Relaxed point defects in BeZnO2 (P41212)

Each is one defect in a periodic cell, named by the atoms that it adds and removes. Nearby atoms may have rearranged, and its site needn't be the most stable one. Unless it was free, the lattice is the bulk crystal's, which may come from another functional.

One interstitial Au atom (AuBe32O64Zn32, charge +3), loosely relaxed in r2SCAN:
129
Lattice="0 9.9802 -5.973 9.9802 0 -5.973 -9.9802 0 -5.973" pbc="T T T"
O 0.765 8.852 -15.143
Be -0.909 9.055 -14.945
Zn 0.806 5.901 -14.845
O 3.557 8.255 -13.691
O -1.365 8.232 -13.628
Be 3.439 6.599 -13.457
Zn -3.304 8.46 -13.52
Be -1.582 6.576 -13.433
Zn 1.576 8.402 -13.434
O -3.247 6.429 -13.255
O 1.763 6.379 -13.248
O -0.775 1.172 -12.088
O -5.722 6.093 -12.125
O -0.748 6.115 -12.119
O 4.261 6.152 -12.136
Zn 4.074 9.077 -11.988
Zn 8.998 9.16 -11.955
Be 0.695 1.552 -11.899
Zn -0.98 4.144 -11.939
Zn 4.114 4.184 -11.948
Be -3.996 5.866 -11.947
Be 5.931 5.95 -11.949
Be 0.91 5.952 -11.926
Zn -5.465 8.089 -11.94
Zn -0.894 9.077 -11.945
Au -7.334 9.965 -11.851
O -3.883 4.236 -11.775
O 1.046 4.246 -11.761
O -8.965 8.841 -11.793
O -3.904 9.204 -11.784
O 1.091 9.242 -11.778
O 6.067 9.249 -11.781
O -3.582 6.752 -10.652
O -3.601 1.759 -10.63
O 1.352 1.879 -10.554
O -8.566 6.58 -10.572
O 1.421 6.76 -10.624
O 6.402 6.76 -10.633
Zn -6.73 6.03 -10.475
Zn 3.432 6.634 -10.456
Zn 8.385 6.586 -10.466
Be 1.586 8.437 -10.478
Be 6.551 8.422 -10.47
Zn -1.634 1.614 -10.365
Be -3.404 3.421 -10.442
Be 1.554 3.516 -10.406
Zn -1.567 6.615 -10.436
Be -8.491 8.157 -10.39
Be -3.361 8.424 -10.433
O -6.752 8.601 -10.425
Zn 3.597 1.862 -10.258
O -1.754 3.603 -10.262
O 3.219 3.72 -10.291
O -1.741 8.612 -10.261
O 3.246 8.63 -10.292
O 8.234 8.598 -10.28
O 5.724 3.905 -9.157
O -4.246 8.889 -9.163
O 0.75 8.931 -9.162
O 5.727 8.915 -9.151
O -4.226 3.906 -9.139
O 0.729 3.941 -9.115
Zn -4.065 0.912 -8.965
Be -5.842 4.09 -8.959
Be 4.077 4.136 -8.961
Be 9.026 4.056 -8.955
Zn -4.029 5.918 -8.958
Zn 0.884 5.887 -8.992
Zn 5.938 5.907 -8.967
Be 4.069 9.05 -8.958
Be -5.891 9.087 -8.985
Zn 0.911 0.899 -8.934
Be -0.938 4.087 -8.945
Be -0.923 9.092 -8.949
O -1.073 0.731 -8.755
O 3.91 0.743 -8.78
O -6.025 5.742 -8.75
O 3.935 5.747 -8.807
O 8.847 5.733 -8.778
O -1.104 5.765 -8.774
O -6.086 0.79 -8.74
O -1.418 3.235 -7.651
O 3.565 3.247 -7.696
O -6.389 3.303 -7.652
O 3.557 8.14 -7.705
O 8.562 3.265 -7.63
Zn 1.508 8.151 -7.621
O -1.391 8.267 -7.636
Be 3.402 1.568 -7.463
Be 8.375 1.62 -7.471
Be -6.424 1.727 -7.529
Zn -3.393 3.408 -7.458
Zn 1.562 3.408 -7.457
Zn 6.575 3.413 -7.505
Zn -8.296 3.687 -7.495
Be 3.384 6.468 -7.53
Be -1.569 6.58 -7.453
Zn -3.411 8.399 -7.47
Be -1.565 1.572 -7.446
O -3.262 1.388 -7.271
O 1.754 1.407 -7.279
O 6.74 1.419 -7.278
O 1.761 6.246 -7.277
O -3.227 6.423 -7.281
O -8.22 1.396 -7.147
O 4.244 1.125 -6.157
O -0.741 1.096 -6.135
O -5.752 1.226 -6.106
O -0.746 6.072 -6.149
Be -4.052 0.869 -5.956
Be 0.929 0.926 -5.965
Be 5.91 0.932 -5.973
Zn 4.175 3.898 -6.016
Zn -0.963 4.068 -5.968
Be 0.875 5.82 -5.973
O 1.041 4.187 -5.773
O -3.898 4.259 -5.796
O -3.604 1.724 -4.656
O 1.445 1.739 -4.631
Zn -1.581 1.584 -4.47
Zn 3.411 1.565 -4.481
Be -3.42 3.419 -4.486
Be 1.55 3.396 -4.479
O -1.767 3.569 -4.286
O 3.252 3.675 -4.318
O 0.736 3.871 -3.151
Zn -4.026 0.885 -2.969
Zn 0.916 0.924 -2.969
O -1.065 0.782 -2.772

One interstitial Au atom (AuBe32O64Zn32, charge +1), loosely relaxed in r2SCAN:
129
Lattice="0 9.9802 -5.973 9.9802 0 -5.973 -9.9802 0 -5.973" pbc="T T T"
O 0.757 8.895 -15.062
Be -0.839 9.037 -14.955
Zn 0.804 5.928 -14.876
Be 4.056 8.994 -14.853
Zn -2.961 9.257 -13.697
O -1.335 8.257 -13.607
O 3.607 8.21 -13.535
Be 3.392 6.547 -13.416
Be -1.67 6.634 -13.421
Zn 1.609 8.41 -13.386
O 1.711 6.414 -13.249
O -3.358 6.51 -13.231
Zn -4.801 7.898 -12.634
O -0.776 1.094 -12.116
O 4.205 6.035 -12.118
O -5.764 6.093 -12.14
O -0.813 6.099 -12.133
Zn -0.951 4.096 -11.952
Be 0.885 0.936 -11.906
Be -4.002 5.811 -11.915
Be 0.876 5.938 -11.941
Be 5.864 5.922 -11.945
Zn -0.865 9.046 -11.873
Zn 4.11 9.098 -11.915
Zn 9.012 9.074 -11.939
O -3.9 4.224 -11.789
O 1.037 4.275 -11.761
O -3.658 9.28 -11.825
O 6.102 9.267 -11.767
O -8.977 9.212 -11.7
O 1.099 9.268 -11.723
Au -6.332 9.652 -11.496
O -3.565 1.783 -10.673
O -3.601 6.739 -10.652
O 1.363 1.793 -10.6
O -8.694 6.694 -10.612
O 1.363 6.765 -10.628
O 6.339 6.777 -10.635
Be -3.406 3.426 -10.462
Be 1.521 3.469 -10.454
Zn -6.71 6.436 -10.466
Zn 3.364 6.565 -10.469
Zn 8.339 6.564 -10.451
Zn -1.578 1.598 -10.439
Zn -1.584 6.561 -10.433
Be -8.506 8.329 -10.395
Be -3.34 8.435 -10.435
Be 1.582 8.426 -10.418
Be 6.553 8.445 -10.445
Zn 3.38 1.738 -10.271
O -1.757 3.602 -10.261
O 3.214 3.643 -10.292
O 3.251 8.571 -10.294
O -1.704 8.543 -10.216
O 8.229 8.568 -10.237
O -6.869 8.358 -10.05
O -4.27 3.891 -9.157
O 5.72 3.935 -9.158
O -4.25 8.876 -9.167
O 0.736 3.951 -9.13
O 0.785 8.901 -9.078
O 5.744 9.021 -9.147
Zn -4.271 1.14 -9.029
Be -5.958 4.105 -8.984
Be -0.924 4.093 -8.958
Be 4.055 4.097 -8.975
Be 9.011 4.088 -8.952
Zn -4.128 5.935 -8.959
Zn 5.876 5.943 -8.958
Be 4.058 9.074 -9.002
Zn 0.924 0.914 -8.94
Zn 0.862 5.96 -8.947
Be -0.895 9.05 -8.911
O -1.082 0.736 -8.774
O -6.1 5.746 -8.775
O -1.128 5.742 -8.757
O 3.858 5.71 -8.794
O 3.89 0.715 -8.703
O 8.78 5.756 -8.748
O 3.615 8.125 -7.777
O 3.574 3.239 -7.673
O -6.495 3.304 -7.72
O -1.407 3.251 -7.652
O 8.555 3.242 -7.646
O -1.43 8.228 -7.628
Be -1.525 1.615 -7.481
Be 8.394 1.571 -7.463
Be -6.61 1.666 -7.524
Zn -8.469 3.433 -7.463
Zn 1.569 3.422 -7.469
Zn 6.564 3.385 -7.513
Zn -3.377 3.476 -7.491
Be 3.299 6.492 -7.531
Be -1.619 6.567 -7.453
Zn -3.421 8.406 -7.469
O -3.205 1.387 -7.371
Be 3.404 1.57 -7.429
Zn 1.656 8.449 -7.386
O 1.732 1.426 -7.258
O 6.717 1.407 -7.315
O -3.291 6.405 -7.287
O 1.692 6.41 -7.263
O -8.255 1.43 -7.24
O -5.597 1.395 -6.306
O -0.771 1.085 -6.154
O 4.237 1.123 -6.12
O -0.819 6.062 -6.148
Be 0.893 0.944 -5.955
Be 5.916 0.943 -5.99
Be -4.034 0.999 -5.995
Zn -5.907 4.033 -6.026
Zn 4.089 4.032 -6
Zn -0.943 4.076 -5.959
Be 0.837 5.907 -5.972
O -3.909 4.237 -5.807
O 1.044 4.248 -5.806
O -3.573 1.759 -4.662
O 1.339 1.784 -4.637
Zn -1.571 1.593 -4.459
Zn 3.304 1.618 -4.514
Be -3.426 3.429 -4.485
Be 1.515 3.456 -4.481
O -1.771 3.588 -4.291
O 3.205 3.637 -4.34
O 0.695 3.942 -3.169
Zn -4.097 0.886 -3.011
Zn 0.908 0.919 -2.951
O -1.089 0.743 -2.793
O 3.802 0.773 -2.84

One interstitial Au atom (AuBe32O64Zn32, charge +2, atomic moments summing to 0.9 μB), loosely relaxed in r2SCAN:
129
Lattice="0 9.9802 -5.973 9.9802 0 -5.973 -9.9802 0 -5.973" pbc="T T T"
O 0.766 8.842 -15.122
Be -0.907 9.05 -14.943
Zn 0.813 5.899 -14.835
O -1.379 8.236 -13.625
O 3.591 8.239 -13.622
Zn -3.322 8.471 -13.505
Be -1.589 6.578 -13.433
Be 3.447 6.585 -13.421
Zn 1.604 8.409 -13.426
O -3.254 6.44 -13.252
O 1.764 6.396 -13.24
O -0.781 1.142 -12.105
O -5.725 6.098 -12.118
O -0.75 6.115 -12.124
O 4.259 6.12 -12.104
Be 0.71 1.504 -11.963
Zn -0.954 4.134 -11.953
Zn 4.091 9.081 -11.95
Zn 9.052 9.12 -11.95
Zn 4.103 4.144 -11.948
Be -4.007 5.878 -11.945
Be 5.928 5.94 -11.936
Be 0.917 5.958 -11.922
Zn -5.49 8.132 -11.917
Zn -0.881 9.071 -11.948
Au -7.266 9.971 -11.854
O -3.896 4.247 -11.78
O 1.057 4.282 -11.757
O -8.954 8.822 -11.77
O -3.908 9.223 -11.774
O 1.098 9.249 -11.771
O 6.082 9.255 -11.768
O -3.594 1.767 -10.633
O 1.326 1.875 -10.596
O -8.598 6.561 -10.572
O -3.579 6.757 -10.648
O 1.412 6.775 -10.616
O 6.405 6.761 -10.626
Be -3.408 3.429 -10.452
Zn 8.396 6.58 -10.465
Be 1.582 8.449 -10.46
Be 6.563 8.427 -10.459
Zn -1.619 1.603 -10.389
Be 1.548 3.509 -10.425
Zn -6.699 6.215 -10.423
Zn -1.567 6.606 -10.442
Zn 3.419 6.622 -10.437
Be -8.473 8.152 -10.382
Be -3.359 8.431 -10.429
Zn 3.568 1.813 -10.292
O -1.752 3.598 -10.279
O 3.217 3.686 -10.282
O -6.72 8.386 -10.277
O -1.735 8.601 -10.269
O 3.243 8.619 -10.277
O 8.24 8.586 -10.277
O 5.726 3.906 -9.156
O -4.225 3.915 -9.147
O 0.729 3.94 -9.125
O -4.23 8.88 -9.146
O 0.75 8.949 -9.149
O 5.73 8.929 -9.148
Zn -4.077 0.933 -8.961
Zn 0.926 0.882 -8.973
Be -5.859 4.104 -8.969
Be -0.939 4.079 -8.957
Be 4.074 4.114 -8.961
Be 9.027 4.055 -8.964
Zn -4.027 5.92 -8.953
Zn 0.883 5.894 -8.984
Zn 5.931 5.908 -8.963
Be -5.892 9.013 -8.966
Be 4.066 9.055 -8.952
Be -0.926 9.087 -8.95
O -1.06 0.73 -8.77
O 3.899 0.709 -8.79
O 3.929 5.727 -8.796
O 8.839 5.731 -8.771
O -1.108 5.755 -8.778
O -6.094 0.793 -8.744
O -6.016 5.744 -8.729
O -1.418 3.233 -7.663
O 3.575 3.234 -7.686
O -6.392 3.331 -7.67
O 3.572 8.128 -7.712
O 8.558 3.255 -7.638
Zn 1.512 8.195 -7.587
O -1.395 8.254 -7.642
Be -1.556 1.567 -7.462
Be 3.408 1.55 -7.467
Be 8.369 1.603 -7.479
Be -6.466 1.749 -7.535
Zn -3.399 3.408 -7.465
Zn 1.567 3.396 -7.474
Zn 6.567 3.412 -7.496
Zn -8.335 3.636 -7.498
Be 3.385 6.471 -7.525
Be -1.571 6.572 -7.455
Zn -3.403 8.402 -7.454
O -3.237 1.393 -7.281
O 1.754 1.397 -7.301
O 6.729 1.423 -7.285
O 1.759 6.266 -7.281
O -3.23 6.419 -7.271
O -8.3 1.565 -7.25
O 4.245 1.112 -6.155
O -0.75 6.061 -6.156
O -0.736 1.093 -6.148
O -5.696 1.31 -6.149
Be -4.063 0.906 -5.969
Be 0.933 0.933 -5.976
Be 5.913 0.937 -5.972
Zn 4.131 3.962 -6.004
Zn -0.959 4.062 -5.978
Be 0.883 5.821 -5.972
O 1.042 4.184 -5.8
O -3.897 4.251 -5.795
O -3.589 1.729 -4.651
O 1.434 1.752 -4.654
Zn -1.582 1.58 -4.484
Zn 3.405 1.581 -4.482
Be -3.418 3.418 -4.484
Be 1.547 3.414 -4.49
O -1.766 3.57 -4.294
O 3.246 3.652 -4.314
O 0.721 3.893 -3.173
Zn -4.048 0.877 -2.977
Zn 0.894 0.959 -2.979
O -1.092 0.77 -2.789
